Relaxed structures from a DFT study of N on O's site in a stack of amorphous SiO2 between TaN(001) electrodes with 4.0 more O per nm²

They can include metastable forms and reference structures, such as a clean host or a free molecule. Learned potentials proposed many of the starting structures, and made any amorphous part.

A periodic cell (N66O103Si47Ta65), relaxed in r2SCAN:
281
Lattice="11.2093 0 0 0 11.2093 0 0.1542 0.5646 28.8184" pbc="T T T"
N 11.2 0.723 0.041
N 8.597 2.349 0.048
Ta 10.754 2.913 0.018
N 1.691 3.227 0.041
Ta 9.883 7.277 0.04
N 0.869 7.586 0.03
N 5.989 4.175 0.063
N 10.26 5.053 0.136
N 3.353 5.952 0.089
N 7.685 6.81 0.1
Ta 7.193 8.946 0.114
Ta 9.089 0.207 0.225
Ta 2.19 1.015 0.194
N 8.156 4.683 1.611
N 6.396 1.997 2.088
N 4.011 3.905 2.089
N 1.098 5.287 2.068
N 5.503 6.361 2.13
Ta 5.182 8.588 2.054
Ta 9.534 9.484 2.142
Ta 2.584 10.232 2.061
Ta 4.145 1.698 2.156
N 10.8 2.85 2.183
Ta 1.864 3.256 2.219
Ta 3.216 5.935 2.231
N 9.891 7.25 2.211
N 3.023 8.087 2.197
Ta 6.752 10.913 2.169
N 8.812 0.433 2.279
Ta 11.035 0.603 2.251
N 1.971 1.099 2.343
Ta 8.54 2.627 2.277
Ta 6.169 4.227 2.282
Ta 10.153 5 2.298
Ta 7.739 6.638 2.314
Ta 0.934 7.485 2.258
N 7.423 8.807 2.268
N 0.509 9.699 2.292
N 4.644 10.758 2.292
N 4.424 1.512 4.325
Ta 6.479 2.2 4.257
Ta 10.594 2.937 4.278
Ta 3.762 3.636 4.252
Ta 1.301 5.569 4.265
Ta 5.692 6.311 4.292
Ta 9.818 7.034 4.335
N 5.023 8.382 4.256
N 2.56 10.212 4.331
N 6.905 11.209 4.332
Ta 9.119 0.211 4.444
N 0.052 0.891 4.402
N 1.556 3.383 4.44
Ta 8.155 4.624 4.398
N 3.52 5.83 4.422
N 0.68 7.721 4.426
N 9.387 9.227 4.364
N 8.565 2.402 4.535
Ta 7.163 8.98 4.478
Ta 0.318 9.891 4.536
Ta 4.767 10.542 4.508
Ta 2.227 1.264 4.579
N 5.914 4.224 4.555
N 10.36 5.004 4.623
N 7.725 6.825 4.586
Ta 2.887 7.966 4.562
Ta 4.126 1.647 6.512
N 6.344 1.972 6.496
N 3.817 3.847 6.543
N 8.023 4.609 6.535
Ta 5.263 8.631 6.497
Ta 6.805 10.961 6.531
N 8.89 0.457 6.56
Ta 11.082 0.569 6.574
Ta 1.803 3.271 6.648
N 1.209 5.392 6.578
Ta 3.278 6.031 6.591
N 9.962 7.234 6.6
Ta 1.004 7.517 6.581
Ta 9.452 9.481 6.59
Ta 2.43 10.257 6.559
N 1.962 1.124 6.747
N 10.757 2.813 6.745
N 5.553 6.383 6.683
N 3.12 8.209 6.705
N 7.428 8.792 6.666
N 4.599 10.736 6.68
Ta 8.521 2.578 6.795
Ta 5.866 4.174 6.807
Ta 7.823 6.673 6.814
N 0.384 9.611 6.76
Ta 10.238 4.992 6.853
N 4.285 1.642 8.664
Ta 6.505 2.237 8.658
N 5.157 8.529 8.672
N 2.529 10.246 8.733
N 6.81 11.16 8.701
Ta 8.973 0.174 8.758
N 11.165 0.67 8.765
N 1.734 3.365 8.848
Ta 8.323 4.594 8.791
N 3.36 5.921 8.764
Ta 9.847 7.102 8.751
N 0.849 7.522 8.772
Ta 2.914 8.06 8.83
N 9.462 9.251 8.762
Ta 4.793 10.613 8.818
Ta 2.174 1.22 8.903
Ta 3.973 3.824 8.87
Ta 7.286 8.976 8.866
Ta 0.398 9.806 8.916
N 8.668 2.408 8.974
Ta 10.746 2.876 9.025
N 6.173 4.308 9.024
Ta 5.614 6.322 8.965
N 7.7 6.779 9.007
N 10.422 5.011 9.136
Ta 1.276 5.443 9.427
O 8.771 11.284 10.633
O 3.178 8.291 10.7
O 7.096 8.986 10.75
O 4.622 10.847 10.716
O 2.444 1.11 10.787
O 4.2 3.69 10.811
O 5.2 6.647 10.839
O 0.23 9.5 10.803
O 11.019 2.394 10.962
N 1.448 5.549 11.201
O 9.553 7.647 11.401
Si 3.654 0.509 11.688
O 6.742 3.143 11.678
O 9.156 3.837 11.691
Si 4.222 7.605 11.735
Si 5.125 3.142 12.001
Si 10.532 8.904 11.985
O 7.596 5.709 12.147
Si 10.081 2.605 12.248
Si 8.602 11.174 12.212
Si 6.667 9.151 12.302
O 4.566 1.665 12.372
Si 7.789 4.128 12.516
O 5.128 8.717 12.521
Si 8.545 6.948 12.573
O 9.044 1.416 12.715
O 9.65 10.043 12.696
O 7.119 10.674 12.699
Si 2.079 5.727 12.76
O 3.289 6.83 12.796
O 2.955 10.774 12.802
O 7.588 8.107 13.144
O 0.178 8.292 13.198
O 5.274 4.111 13.29
O 2.775 4.408 13.374
O 9.573 6.445 13.706
O 10.575 3.004 13.766
O 0.979 5.99 13.918
O 8.142 3.876 14.098
Si 11.019 7.035 14.161
Si 4.075 4.455 14.314
Si 2.519 10.801 14.329
O 1.061 0.302 14.746
Si 9.409 3.17 14.916
O 4.604 5.733 15.163
O 2.063 9.423 15.153
O 3.704 11.483 15.215
O 3.822 3.253 15.35
O 8.774 1.834 15.627
O 10.886 7.379 15.715
O 6.209 2.254 15.862
Si 1.007 10.414 15.995
O 10.083 3.962 16.185
Si 4.865 2.865 16.51
O 10.793 9.833 16.483
Si 7.491 1.58 16.576
Si 4.891 5.747 16.77
O 8.577 8.111 16.82
Si 10.197 8.323 16.82
O 7.134 11.215 16.793
Si 3.548 11.506 16.845
O 6.103 6.797 17.077
O 1.98 11.089 17.161
O 5.303 4.24 17.266
O 4.081 1.748 17.378
O 3.423 6.008 17.419
O 4.583 10.443 17.481
Si 10.826 3.662 17.611
O 1.043 4.489 17.663
O 10.989 2.022 17.79
Si 7.272 7.726 17.755
Si 6.132 10.586 17.93
O 7.643 2.252 18.072
O 10.783 7.924 18.246
O 6.616 9.1 18.254
Si 2.293 5.318 18.359
O 9.916 4.149 18.879
O 1.984 1.889 19.022
Si 0.501 1.29 19.065
O 7.829 6.982 19.068
O 1.704 6.586 19.163
O 6.229 11.583 19.206
O 3.093 4.266 19.31
O 0.524 10.902 19.375
Si 7.215 1.637 19.517
Si 0.332 7.34 19.536
Si 2.773 2.852 20.024
O 8.56 1.085 20.229
O 10.602 6.255 20.22
Si 9.82 4.87 20.333
O 4.043 1.939 20.394
O 11.026 1.854 20.414
O 6.435 2.66 20.542
O 0.604 8.552 20.543
Si 7.905 6.794 20.669
O 8.302 5.232 20.816
Si 0.49 10.126 20.822
O 7.742 10.05 21.131
O 1.846 3.204 21.32
O 6.626 7.549 21.438
Si 8.826 11.227 21.414
Si 5.212 2.065 21.486
O 8.953 7.771 21.513
O 10.296 10.567 21.512
Si 0.295 2.822 21.59
O 10.5 4.068 21.55
O 1.748 10.412 21.832
Si 7.688 8.699 22.008
O 5.988 0.854 22.249
O 4.318 2.641 22.753
O 8.521 0.722 22.856
O 0.149 2.042 22.977
Si 2.291 10.265 23.364
Si 7.065 1.051 23.462
O 7.638 9.248 23.519
O 3.537 11.325 23.535
O 2.818 8.811 23.891
Si 3.72 1.694 23.966
O 7.06 2.551 24.095
O 0.985 10.526 24.277
Si 0.708 2.266 24.463
O 2.269 1.947 24.58
O 0.781 3.851 24.743
O 6.583 11.315 24.663
O 8.568 7.551 24.927
O 5.734 4.609 25.03
O 3.947 6.649 24.973
O 5.119 9.069 25.018
Si 8.379 9.147 24.964
Si 3.718 8.259 25.133
O 9.677 10.107 25.052
O 4.712 2.081 25.182
O 10.455 5.768 25.163
Si 6.034 3.027 25.272
O 11.018 1.284 25.41
Si 11.095 10.848 25.398
Si 5.945 10.268 25.699
Si 0.266 4.785 25.925
Si 4.814 5.627 25.901
Si 9.346 6.611 25.943
O 7.365 9.546 26.248
O 3.112 8.534 26.639
O 8.393 5.54 26.695
O 6.643 2.762 26.762
O 1.259 5.708 26.827
O 5.09 11.025 26.806
O 10.794 3.71 26.949
O 3.975 4.618 26.87
O 5.678 6.624 26.866
O 0.371 10.374 26.85
O 10.037 7.649 26.967
Ta 8.23 4.905 28.479
Ta 3.164 8.698 28.552
N 5.286 8.96 28.609
N 2.656 10.724 28.618
N 4.434 2.106 28.728
Ta 6.517 2.566 28.675
Ta 1.386 6.001 28.735
N 9.488 9.906 28.731
Ta 3.93 4.28 28.776
Ta 5.795 6.931 28.75
Ta 0.46 10.277 28.775
Ta 4.861 11.087 28.758
N 7.027 11.695 28.788
